Relaxed point defects in Be4MoN4 (P63mc)

Each is one defect in a periodic cell, named by the atoms that it adds and removes. Nearby atoms may have rearranged, and its site needn't be the most stable one. Unless it was free, the lattice is the bulk crystal's, which may come from another functional.

One interstitial Be atom (Be73Mo18N72, charge +1, atomic moments summing to 0.9 μB), loosely relaxed in r2SCAN:
163
Lattice="8.5203 0 0 4.2602 7.3788 0 0 0 19.7518" pbc="T T T"
N 2.839 1.636 0.015
N 5.678 1.637 0.012
N 8.517 1.636 0.011
N 4.256 4.096 0.012
N 7.099 4.096 0.008
N 9.939 4.098 0.012
N 5.678 6.558 0.011
N 8.517 6.556 0.011
N 11.359 6.555 0.013
Mo 1.419 0.821 1.247
Mo 4.261 0.818 1.247
Mo 7.098 0.817 1.248
Mo 2.837 3.276 1.247
Mo 5.68 3.281 1.243
Mo 8.521 3.278 1.243
Mo 4.263 5.738 1.247
Mo 7.098 5.736 1.243
Mo 9.938 5.739 1.247
N 5.671 1.635 2.649
N 8.512 1.635 2.65
N 4.255 4.087 2.649
N 7.092 4.09 2.648
N 5.676 6.549 2.65
N 2.831 1.63 2.667
N 9.929 4.088 2.65
N 8.507 6.549 2.65
N 11.352 6.55 2.66
Be 0.026 0.013 3.389
Be 5.664 0.012 3.388
Be 4.279 2.469 3.408
Be 7.105 2.467 3.413
Be 9.931 2.468 3.407
Be 2.845 4.897 3.388
Be 5.691 4.918 3.413
Be 8.519 4.917 3.412
Be 7.104 7.364 3.408
N 2.84 4.918 5.02
N 5.68 4.916 5.05
N 8.521 4.916 5.049
Be 11.364 6.558 4.997
N 4.258 7.374 5.021
N 9.943 7.374 5.021
N 2.841 0.001 5.056
Be 2.844 1.639 5.054
N 1.424 2.454 5.055
N 4.257 2.454 5.055
N 7.101 2.454 5.051
Be 5.683 1.639 5.154
Be 8.525 1.638 5.155
Be 4.264 4.097 5.157
Be 7.104 4.097 5.188
Be 9.944 4.097 5.154
Be 5.684 6.559 5.16
Be 8.523 6.559 5.155
Be 2.842 0.008 6.747
Be 4.253 2.449 6.748
Be 7.103 2.44 6.733
Be 1.43 2.45 6.746
Be 5.669 4.922 6.731
Be 8.535 4.921 6.73
Be 11.361 4.986 6.674
Be 10.001 7.341 6.676
Be 12.724 7.342 6.677
N 5.696 1.62 7.423
N 8.515 1.621 7.42
N 4.257 4.116 7.417
N 7.105 4.094 7.417
N 9.953 4.116 7.416
N 5.666 6.556 7.414
N 8.544 6.555 7.416
N 11.366 6.558 7.437
N 2.846 1.642 7.477
Be 1.208 0.691 8.214
Be 4.483 0.685 8.217
Be 2.843 3.533 8.207
Be 7.107 5.71 8.241
Be 7.105 0.813 8.255
Be 5.698 3.283 8.254
Be 8.512 3.286 8.255
Be 4.26 5.738 8.25
Be 9.951 5.739 8.251
Be 2.846 1.643 9.099
N 2.843 3.225 9.849
N 1.487 0.841 9.856
N 4.195 0.838 9.858
N 7.104 0.822 9.894
N 5.682 3.266 9.886
N 8.529 3.273 9.887
N 4.269 5.736 9.885
N 7.107 5.703 9.864
N 9.944 5.738 9.884
Mo 5.675 1.64 11.127
Mo 8.526 1.646 11.127
Mo 4.265 4.104 11.122
Mo 7.106 4.09 11.113
Mo 9.946 4.104 11.127
Mo 8.5 6.547 11.103
Mo 5.716 6.55 11.097
Mo 11.362 6.563 11.128
Mo 2.837 1.678 11.263
N 7.11 0.833 12.513
N 5.69 3.296 12.52
N 8.537 3.294 12.522
N 4.281 5.763 12.516
N 7.114 5.753 12.521
N 9.951 5.754 12.519
N 1.407 0.868 12.602
N 4.288 0.857 12.588
N 2.855 3.335 12.577
Be 4.281 2.462 13.344
Be 7.09 2.451 13.313
Be 9.906 2.461 13.348
Be 5.669 4.912 13.312
Be 8.511 4.914 13.315
Be 11.356 4.922 13.326
Be 4.272 7.37 13.312
Be 7.085 7.35 13.326
Be 9.913 7.367 13.314
N 2.838 0.002 14.947
N 5.679 0.002 14.942
N 8.519 0.003 14.942
N 7.099 2.461 14.939
N 5.679 4.923 14.939
N 8.519 4.923 14.941
N 4.262 2.468 14.959
N 9.938 2.471 14.962
N 11.361 4.93 14.95
Be 1.415 0.825 15.073
Be 4.256 0.822 15.073
Be 7.096 0.817 15.08
Be 2.837 3.286 15.084
Be 5.679 3.282 15.11
Be 8.513 3.283 15.11
Be 4.257 5.742 15.09
Be 7.096 5.738 15.102
Be 9.936 5.74 15.089
Be 2.838 0.008 16.629
Be 5.677 0.004 16.626
Be 8.52 0.004 16.626
Be 1.422 2.462 16.636
Be 4.255 2.461 16.635
Be 7.099 2.455 16.629
Be 5.676 4.925 16.629
Be 8.521 4.925 16.63
Be 11.359 4.924 16.631
N 1.415 0.819 17.314
N 4.254 0.818 17.313
N 7.094 0.819 17.308
N 2.835 3.28 17.317
N 5.676 3.279 17.303
N 8.513 3.279 17.304
N 4.256 5.739 17.309
N 7.095 5.738 17.302
N 9.934 5.739 17.309
Be 2.836 1.638 18.13
Be 5.675 1.636 18.125
Be 8.517 1.636 18.125
Be 4.253 4.1 18.126
Be 7.096 4.098 18.121
Be 9.939 4.101 18.126
Be 5.675 6.562 18.125
Be 8.517 6.562 18.125
Be 11.357 6.56 18.126

One interstitial Mo atom (Be72Mo19N72, charge +4, atomic moments summing to 1.8 μB), loosely relaxed in r2SCAN:
163
Lattice="8.5203 0 0 4.2602 7.3788 0 0 0 19.7518" pbc="T T T"
N 2.836 1.635 0.001
N 5.676 1.635 0.001
N 8.516 1.635 0.001
N 4.256 4.097 0.004
N 7.097 4.095 0.004
N 9.938 4.096 0.003
N 5.676 6.554 0.008
N 8.516 6.553 0.007
N 11.356 6.554 0.008
Mo 1.418 0.821 1.225
Mo 4.258 0.819 1.224
Mo 7.098 0.82 1.225
Mo 2.838 3.275 1.225
Mo 5.679 3.276 1.224
Mo 8.521 3.275 1.223
Mo 4.258 5.736 1.233
Mo 7.098 5.734 1.23
Mo 9.939 5.734 1.231
N 2.832 1.631 2.632
N 5.669 1.632 2.631
N 8.511 1.637 2.624
N 4.251 4.089 2.634
N 7.091 4.085 2.632
N 9.934 4.084 2.63
N 5.672 6.547 2.643
N 8.509 6.545 2.639
N 11.348 6.547 2.646
Be 2.846 0.007 3.348
Be 5.666 0.01 3.343
Be 8.522 0.022 3.328
Be 1.426 2.463 3.374
Be 4.26 2.471 3.372
Be 7.1 2.459 3.371
Be 2.84 4.888 3.374
Be 5.684 4.893 3.371
Be 8.526 4.886 3.369
Be 11.347 6.552 4.93
Be 2.846 1.636 5.04
Be 5.672 1.638 5.033
N 7.085 2.448 5.016
N 1.431 2.45 5.02
N 4.256 2.458 5.017
N 5.683 4.918 5.026
N 8.52 4.897 5.014
N 11.357 4.921 5.03
Be 8.517 6.532 4.98
Be 5.679 6.552 4.957
N 7.096 7.365 4.998
N 9.926 7.368 4.988
N 12.772 7.375 4.962
Be 8.523 1.663 5.07
Be 4.26 4.101 5.1
Be 7.104 4.083 5.079
Be 9.946 4.086 5.101
Be 8.461 0.041 6.537
Be 7.15 7.317 6.632
Be 9.886 7.322 6.623
Be 1.425 2.413 6.715
Be 7.1 2.405 6.708
Be 4.261 2.455 6.696
Be 5.733 4.889 6.681
Be 8.523 4.902 6.686
Be 11.327 4.92 6.701
N 8.526 1.679 7.316
N 2.904 1.649 7.426
N 5.61 1.656 7.424
N 4.268 4.065 7.401
N 7.1 4.092 7.444
N 9.953 4.101 7.441
N 8.515 6.543 7.43
N 5.709 6.582 7.523
N 11.296 6.624 7.491
Be 4.255 0.859 8.2
Be 8.533 3.295 8.234
Be 2.822 3.291 8.255
Be 5.728 3.268 8.254
Be 4.362 5.346 8.303
Be 7.174 5.674 8.273
Be 9.898 5.68 8.264
Be 2.105 0.734 8.42
Be 6.386 0.717 8.419
Mo 8.509 0.181 8.768
N 4.275 0.831 9.89
N 1.523 0.863 9.947
N 7.02 0.882 9.932
N 2.862 3.301 9.914
N 5.691 3.301 9.912
N 8.533 3.296 9.907
N 4.281 5.751 9.904
N 7.122 5.755 9.923
N 9.944 5.756 9.919
Mo 4.278 4.114 11.149
Mo 2.877 1.678 11.167
Mo 5.663 1.68 11.167
Mo 8.538 1.69 11.174
Mo 7.116 4.119 11.157
Mo 9.946 4.117 11.151
Mo 5.728 6.57 11.189
Mo 8.531 6.571 11.158
Mo 11.35 6.57 11.174
N 4.279 0.848 12.54
N 1.445 0.854 12.549
N 7.115 0.851 12.545
N 2.869 3.309 12.53
N 5.687 3.306 12.534
N 8.538 3.3 12.535
N 4.278 5.766 12.54
N 7.12 5.758 12.543
N 9.957 5.759 12.537
Be 2.846 0.015 13.377
Be 5.669 0.013 13.375
Be 8.515 0.009 13.377
Be 4.257 2.474 13.38
Be 7.092 2.462 13.376
Be 9.941 2.464 13.376
Be 2.841 4.917 13.372
Be 5.672 4.917 13.374
Be 8.517 4.925 13.369
N 2.842 0.008 14.968
N 5.68 0.007 14.967
N 8.521 0.008 14.969
N 4.261 2.468 14.971
N 7.1 2.468 14.968
N 9.942 2.468 14.968
N 5.681 4.927 14.967
N 8.521 4.927 14.963
N 11.362 4.927 14.966
Be 7.097 5.744 15.149
Be 9.938 5.743 15.148
Be 1.418 0.825 15.154
Be 4.258 0.825 15.164
Be 7.097 0.824 15.155
Be 2.838 3.285 15.164
Be 5.677 3.285 15.164
Be 8.518 3.284 15.156
Be 4.258 5.744 15.151
Be 2.838 0.003 16.647
Be 5.681 0.002 16.646
Be 8.52 0.004 16.646
Be 4.259 2.466 16.649
Be 7.1 2.465 16.647
Be 9.939 2.465 16.647
Be 5.68 4.927 16.646
Be 8.52 4.926 16.645
Be 11.36 4.928 16.646
N 1.415 0.821 17.304
N 4.255 0.82 17.301
N 7.095 0.821 17.304
N 2.835 3.281 17.301
N 5.675 3.281 17.301
N 8.515 3.281 17.301
N 4.255 5.74 17.306
N 7.095 5.74 17.305
N 9.935 5.74 17.304
Be 2.836 1.639 18.118
Be 5.677 1.639 18.118
Be 8.517 1.64 18.118
Be 4.256 4.103 18.12
Be 7.097 4.102 18.119
Be 9.937 4.102 18.119
Be 5.676 6.56 18.123
Be 8.517 6.558 18.122
Be 11.357 6.56 18.123

One interstitial Mo atom (Be72Mo19N72, charge +2, atomic moments summing to 1.8 μB), loosely relaxed in r2SCAN:
163
Lattice="8.5203 0 0 4.2602 7.3788 0 0 0 19.7518" pbc="T T T"
N 5.671 1.655 0.041
N 8.553 1.653 0.047
N 4.263 4.134 0.018
N 7.12 4.096 0.046
N 9.933 4.091 0.046
N 8.517 6.561 0.032
N 11.179 6.558 0.043
N 2.869 1.664 0.068
N 5.851 6.576 0.064
Mo 4.26 5.788 1.196
Mo 1.471 0.838 1.332
Mo 4.27 0.835 1.295
Mo 7.065 0.836 1.3
Mo 2.852 3.3 1.291
Mo 5.687 3.295 1.281
Mo 8.523 3.276 1.295
Mo 7.137 5.711 1.316
Mo 9.91 5.714 1.311
N 2.85 1.645 2.693
N 5.682 1.64 2.68
N 8.517 1.627 2.684
N 4.266 4.092 2.7
N 7.11 4.087 2.681
N 9.928 4.087 2.684
N 5.667 6.544 2.665
N 11.362 6.548 2.657
N 8.52 6.553 2.699
Be 2.871 0.004 3.491
Be 5.685 0.002 3.486
Be 1.433 2.478 3.49
Be 4.275 2.501 3.486
Be 7.116 2.469 3.486
Be 2.889 4.934 3.476
Be 5.655 4.934 3.475
Be 8.537 4.923 3.5
Be 4.27 7.376 3.48
N 0.005 0 5.091
N 2.845 0 5.094
N 5.687 0 5.093
N 1.426 2.461 5.095
N 4.267 2.459 5.097
N 7.106 2.461 5.093
N 2.847 4.921 5.09
N 5.685 4.921 5.09
N 8.526 4.918 5.1
Be 2.85 1.643 5.255
Be 5.689 1.643 5.255
Be 8.529 1.642 5.25
Be 4.27 4.102 5.263
Be 7.106 4.104 5.256
Be 9.952 4.104 5.261
Be 5.688 6.562 5.257
Be 8.53 6.562 5.273
Be 11.37 6.562 5.262
Be 0.005 0.002 6.771
Be 2.842 0.003 6.774
Be 5.687 0.003 6.773
Be 1.424 2.458 6.773
Be 4.265 2.458 6.773
Be 7.106 2.459 6.771
Be 2.846 4.919 6.771
Be 5.685 4.919 6.77
Be 8.524 4.915 6.775
N 2.847 1.643 7.44
N 5.689 1.643 7.44
N 8.528 1.643 7.441
N 4.268 4.103 7.436
N 7.107 4.102 7.438
N 9.949 4.102 7.437
N 5.688 6.563 7.437
N 8.528 6.563 7.433
N 11.368 6.563 7.435
Be 1.423 0.822 8.259
Be 4.264 0.822 8.257
Be 7.105 0.822 8.258
Be 2.843 3.279 8.256
Be 5.686 3.28 8.254
Be 8.524 3.277 8.257
Be 4.265 5.74 8.252
Be 7.103 5.739 8.252
Be 9.945 5.739 8.252
N 1.412 0.816 9.892
N 4.254 0.816 9.89
N 7.094 0.816 9.892
N 2.833 3.273 9.889
N 5.676 3.273 9.887
N 8.515 3.271 9.889
N 4.253 5.734 9.884
N 7.095 5.734 9.884
N 9.934 5.733 9.885
Mo 2.834 1.634 11.125
Mo 5.673 1.635 11.125
Mo 8.511 1.633 11.127
Mo 4.255 4.093 11.117
Mo 7.094 4.094 11.117
Mo 9.933 4.094 11.12
Mo 5.674 6.55 11.118
Mo 8.512 6.552 11.117
Mo 11.352 6.551 11.119
N 1.415 0.817 12.534
N 4.252 0.824 12.533
N 7.094 0.821 12.545
N 2.839 3.28 12.527
N 5.685 3.283 12.521
N 8.519 3.278 12.528
N 4.261 5.729 12.516
N 7.1 5.738 12.524
N 9.934 5.732 12.521
Be 4.247 7.335 13.237
Be 9.9 7.347 13.232
Be 4.27 2.488 13.27
Be 7.086 2.487 13.28
Be 9.927 2.457 13.271
Be 5.677 4.897 13.282
Be 8.496 4.891 13.275
Be 11.347 4.909 13.263
Be 7.075 7.36 13.255
Be 7.06 0.814 14.81
N 2.82 0.007 14.903
Be 1.382 0.799 14.931
Be 4.236 0.836 14.88
N 1.421 2.439 14.919
N 7.102 2.436 14.933
N 4.265 2.471 14.91
N 5.696 4.912 14.918
N 8.508 4.9 14.917
N 11.335 4.908 14.897
Be 9.916 5.719 14.945
N 9.905 7.368 14.866
N 12.746 7.357 14.872
Be 2.837 3.275 14.966
Be 8.513 3.256 15.031
Be 4.258 5.683 15.017
Be 7.097 5.735 14.991
Be 5.694 3.277 15.088
Be 12.486 7.226 16.437
Be 5.596 0.044 16.507
Be 2.881 0.09 16.546
Be 7.115 2.37 16.636
Be 1.5 2.467 16.571
Be 4.262 2.468 16.589
Be 8.512 4.9 16.605
Be 11.344 4.923 16.594
Be 5.685 4.979 16.619
N 4.228 5.67 17.158
N 6.966 0.69 17.32
N 4.256 0.832 17.309
N 2.848 3.29 17.319
N 5.701 3.265 17.304
N 8.538 3.271 17.3
N 7.149 5.731 17.305
N 9.852 5.69 17.305
N 1.532 0.867 17.475
Be 5.633 1.666 18.139
Be 4.25 4.11 18.103
Be 7.071 4.054 18.146
Be 9.981 4.137 18.143
Be 8.508 6.509 18.104
Be 2.926 1.696 18.175
Be 8.906 2.05 18.275
Be 6.369 6.703 18.31
Be 10.67 6.66 18.261
Mo 4.252 7.21 18.658

One interstitial Mo atom (Be72Mo19N72, charge +3, atomic moments summing to 0.9 μB), loosely relaxed in r2SCAN:
163
Lattice="8.5203 0 0 4.2602 7.3788 0 0 0 19.7518" pbc="T T T"
N 5.651 1.638 0.045
N 8.517 1.611 0.011
N 4.249 4.1 0.029
N 7.1 4.079 0.043
N 9.918 4.071 0.042
N 5.836 6.539 0.041
N 8.5 6.541 0.036
N 11.157 6.532 0.047
N 2.854 1.648 0.059
Mo 4.237 5.745 1.215
Mo 1.454 0.813 1.318
Mo 4.254 0.813 1.298
Mo 7.04 0.811 1.305
Mo 2.837 3.277 1.293
Mo 5.673 3.272 1.291
Mo 8.498 3.255 1.276
Mo 7.112 5.689 1.317
Mo 9.893 5.689 1.316
N 2.83 1.625 2.68
N 5.664 1.62 2.679
N 8.499 1.602 2.662
N 4.249 4.079 2.689
N 7.102 4.064 2.673
N 9.906 4.06 2.67
N 5.646 6.523 2.653
N 8.5 6.533 2.693
N 11.341 6.526 2.656
Be 4.263 2.481 3.499
Be 7.109 2.453 3.497
Be 9.939 2.461 3.498
Be 2.874 4.92 3.492
Be 5.646 4.919 3.49
Be 8.523 4.902 3.512
Be 4.259 7.363 3.492
Be 7.12 7.37 3.503
Be 9.929 7.365 3.501
N 4.258 2.45 5.098
N 7.098 2.45 5.095
N 1.417 2.45 5.096
N 2.838 4.91 5.094
N 5.677 4.91 5.093
N 8.518 4.908 5.104
N 4.257 7.369 5.093
N 7.097 7.369 5.097
N 9.937 7.369 5.098
Be 2.841 1.634 5.275
Be 5.681 1.633 5.273
Be 8.521 1.632 5.274
Be 4.261 4.093 5.287
Be 7.098 4.093 5.277
Be 9.943 4.093 5.282
Be 5.68 6.552 5.278
Be 8.521 6.551 5.292
Be 11.361 6.553 5.28
Be 1.418 2.451 6.777
Be 4.259 2.45 6.778
Be 7.099 2.451 6.777
Be 2.839 4.912 6.777
Be 5.679 4.912 6.776
Be 8.518 4.908 6.781
Be 4.259 7.373 6.776
Be 7.096 7.374 6.779
Be 9.94 7.375 6.779
N 2.842 1.637 7.437
N 5.684 1.637 7.437
N 8.523 1.637 7.436
N 4.263 4.097 7.431
N 7.102 4.096 7.435
N 9.944 4.096 7.434
N 5.682 6.557 7.434
N 8.523 6.557 7.432
N 11.363 6.557 7.433
Be 1.42 0.818 8.261
Be 4.261 0.818 8.259
Be 7.102 0.818 8.26
Be 2.841 3.276 8.257
Be 5.682 3.276 8.256
Be 8.521 3.273 8.258
Be 4.262 5.737 8.255
Be 7.1 5.737 8.255
Be 9.942 5.737 8.254
N 1.421 0.825 9.895
N 4.261 0.825 9.892
N 7.101 0.824 9.894
N 2.842 3.282 9.89
N 5.682 3.282 9.888
N 8.522 3.28 9.889
N 4.261 5.743 9.887
N 7.101 5.743 9.886
N 9.941 5.743 9.886
Mo 2.842 1.645 11.125
Mo 5.681 1.645 11.123
Mo 8.519 1.644 11.126
Mo 4.262 4.104 11.116
Mo 7.103 4.104 11.115
Mo 9.941 4.102 11.117
Mo 5.681 6.56 11.118
Mo 8.519 6.562 11.116
Mo 11.362 6.561 11.118
N 1.426 0.83 12.542
N 4.264 0.834 12.538
N 7.103 0.832 12.548
N 2.849 3.295 12.531
N 5.694 3.295 12.523
N 8.526 3.289 12.53
N 4.27 5.742 12.527
N 7.109 5.747 12.526
N 9.945 5.744 12.523
Be 4.256 7.359 13.226
Be 7.096 7.367 13.242
Be 9.918 7.359 13.231
Be 4.282 2.501 13.262
Be 7.091 2.495 13.276
Be 9.941 2.483 13.256
Be 5.688 4.906 13.276
Be 8.51 4.908 13.266
Be 11.354 4.926 13.259
Be 7.078 0.825 14.811
N 2.838 0.019 14.894
N 5.663 0.005 14.873
N 8.511 0.005 14.87
Be 1.411 0.825 14.859
Be 4.254 0.85 14.85
N 1.436 2.464 14.907
N 4.275 2.483 14.907
N 7.111 2.45 14.937
Be 2.855 3.298 14.941
N 5.698 4.932 14.923
N 8.519 4.915 14.91
N 11.355 4.933 14.908
Be 9.929 5.736 14.941
Be 8.521 3.273 14.99
Be 4.267 5.721 14.953
Be 7.107 5.747 14.966
Be 5.701 3.293 15.072
Be 2.901 0.086 16.526
Be 5.612 0.052 16.509
Be 1.504 2.507 16.544
Be 12.639 7.342 16.455
Be 7.127 2.392 16.634
Be 4.268 2.475 16.576
Be 8.52 4.911 16.591
Be 5.692 4.998 16.615
Be 11.364 4.96 16.599
N 4.251 5.722 17.234
N 4.255 0.837 17.318
N 2.854 3.297 17.325
N 5.7 3.277 17.313
N 8.549 3.289 17.306
N 7.157 5.739 17.299
N 9.861 5.704 17.302
N 6.999 0.701 17.358
N 1.485 0.847 17.464
Be 5.633 1.674 18.143
Be 4.262 4.082 18.12
Be 7.075 4.064 18.138
Be 9.983 4.149 18.135
Be 8.505 6.513 18.104
Be 2.935 1.695 18.163
Be 8.938 2.07 18.257
Be 6.352 6.696 18.283
Be 10.668 6.668 18.259
Mo 4.242 7.195 18.718

One interstitial Mo atom (Be72Mo19N72, charge +1, atomic moments summing to 0.9 μB), loosely relaxed in r2SCAN:
163
Lattice="8.5203 0 0 4.2602 7.3788 0 0 0 19.7518" pbc="T T T"
N 5.7 1.643 0.02
N 8.644 1.768 0.041
N 4.271 4.115 0.021
N 7.118 4.111 0.047
N 9.934 4.092 0.049
N 5.856 6.604 0.042
N 8.51 6.557 0.047
N 2.891 1.67 0.061
Mo 7.126 0.788 1.171
Mo 4.247 5.781 1.169
Mo 4.292 0.835 1.303
Mo 1.495 0.863 1.326
Mo 2.869 3.298 1.303
Mo 5.705 3.295 1.289
Mo 8.521 3.313 1.317
Mo 7.129 5.725 1.318
Mo 9.907 5.722 1.306
N 11.371 6.562 2.62
N 2.857 1.646 2.712
N 8.512 1.633 2.666
N 5.666 1.662 2.732
N 4.273 4.072 2.731
N 7.107 4.102 2.691
N 9.939 4.1 2.703
N 5.673 6.553 2.666
N 8.522 6.556 2.706
Be 0.005 0.005 3.446
Be 2.865 0.007 3.477
Be 5.713 0.041 3.453
Be 7.097 2.425 3.453
Be 1.436 2.479 3.477
Be 4.302 2.485 3.485
Be 2.892 4.93 3.452
Be 5.646 4.937 3.453
Be 8.546 4.936 3.488
N 0.004 0.003 5.076
N 2.844 0.002 5.092
N 5.689 0.003 5.082
N 1.423 2.463 5.091
N 4.261 2.46 5.111
N 7.105 2.462 5.084
N 2.847 4.926 5.081
N 5.684 4.923 5.083
N 8.525 4.922 5.095
Be 2.849 1.646 5.23
Be 5.685 1.647 5.218
Be 8.526 1.645 5.22
Be 4.268 4.101 5.218
Be 7.104 4.103 5.201
Be 9.952 4.108 5.232
Be 5.686 6.564 5.22
Be 8.532 6.567 5.232
Be 11.369 6.565 5.236
Be 0.005 0.003 6.761
Be 2.84 0.001 6.768
Be 5.684 0.008 6.763
Be 1.421 2.46 6.768
Be 4.264 2.462 6.773
Be 7.101 2.464 6.761
Be 2.848 4.92 6.763
Be 5.683 4.918 6.761
Be 8.517 4.918 6.768
N 8.525 1.644 7.447
N 9.947 4.104 7.444
N 5.684 6.564 7.447
N 8.526 6.565 7.444
N 11.367 6.564 7.439
N 2.842 1.643 7.454
N 5.687 1.644 7.454
N 4.265 4.106 7.453
N 7.104 4.103 7.452
Be 9.942 5.741 8.248
Be 1.423 0.822 8.259
Be 4.262 0.822 8.257
Be 7.102 0.826 8.253
Be 2.842 3.282 8.257
Be 5.684 3.283 8.257
Be 8.519 3.28 8.254
Be 4.265 5.74 8.253
Be 7.098 5.74 8.255
N 1.411 0.815 9.899
N 4.25 0.817 9.896
N 7.091 0.817 9.893
N 2.832 3.274 9.897
N 5.672 3.275 9.896
N 8.51 3.273 9.893
N 4.252 5.734 9.894
N 7.089 5.735 9.894
N 9.93 5.734 9.889
Mo 2.831 1.635 11.131
Mo 5.668 1.635 11.126
Mo 8.508 1.633 11.127
Mo 4.251 4.093 11.127
Mo 7.09 4.095 11.124
Mo 9.928 4.093 11.122
Mo 5.667 6.552 11.128
Mo 8.508 6.553 11.122
Mo 11.349 6.554 11.12
N 1.412 0.818 12.546
N 4.256 0.821 12.538
N 7.092 0.821 12.534
N 2.837 3.278 12.539
N 5.682 3.283 12.532
N 8.513 3.278 12.531
N 4.254 5.735 12.535
N 7.093 5.738 12.532
N 9.931 5.736 12.521
Be 4.285 2.469 13.278
Be 7.074 2.462 13.301
Be 9.911 2.46 13.264
Be 5.669 4.895 13.301
Be 8.486 4.899 13.283
Be 11.325 4.914 13.259
Be 7.09 7.354 13.266
Be 9.92 7.352 13.263
Be 12.743 7.359 13.255
N 2.824 0.006 14.91
Be 1.393 0.803 14.902
Be 4.247 0.826 14.93
N 1.416 2.442 14.909
N 7.094 2.443 14.945
N 4.264 2.462 14.917
Be 2.839 3.26 14.915
N 5.659 4.925 14.946
N 8.486 4.901 14.916
N 11.328 4.899 14.892
N 9.909 7.361 14.895
N 12.756 7.366 14.894
Be 7.061 0.809 14.98
Be 8.504 3.26 15.039
Be 4.228 5.711 14.97
Be 7.074 5.734 15.038
Be 9.9 5.716 15.016
Be 5.686 3.284 15.136
Be 12.642 7.303 16.511
Be 5.62 0.019 16.562
Be 2.885 0.071 16.557
Be 1.507 2.46 16.557
Be 4.257 2.457 16.601
Be 2.824 4.843 16.552
Be 8.478 4.897 16.602
Be 7.124 2.386 16.65
Be 5.621 4.981 16.653
N 9.824 5.671 17.245
N 7.001 0.728 17.267
N 4.254 0.819 17.314
N 2.836 3.269 17.315
N 5.679 3.281 17.293
N 8.527 3.292 17.286
N 4.113 5.696 17.275
N 7.11 5.739 17.287
N 1.487 0.858 17.439
Be 5.661 1.615 18.134
Be 4.231 4.085 18.136
Be 9.937 4.123 18.144
Be 10.989 6.299 18.08
Be 8.551 6.546 18.144
Be 2.925 1.689 18.178
Be 7.047 4.074 18.156
Be 8.93 2.096 18.269
Be 6.292 6.696 18.275
Mo 12.734 7.352 18.788
N 11.155 6.437 19.712
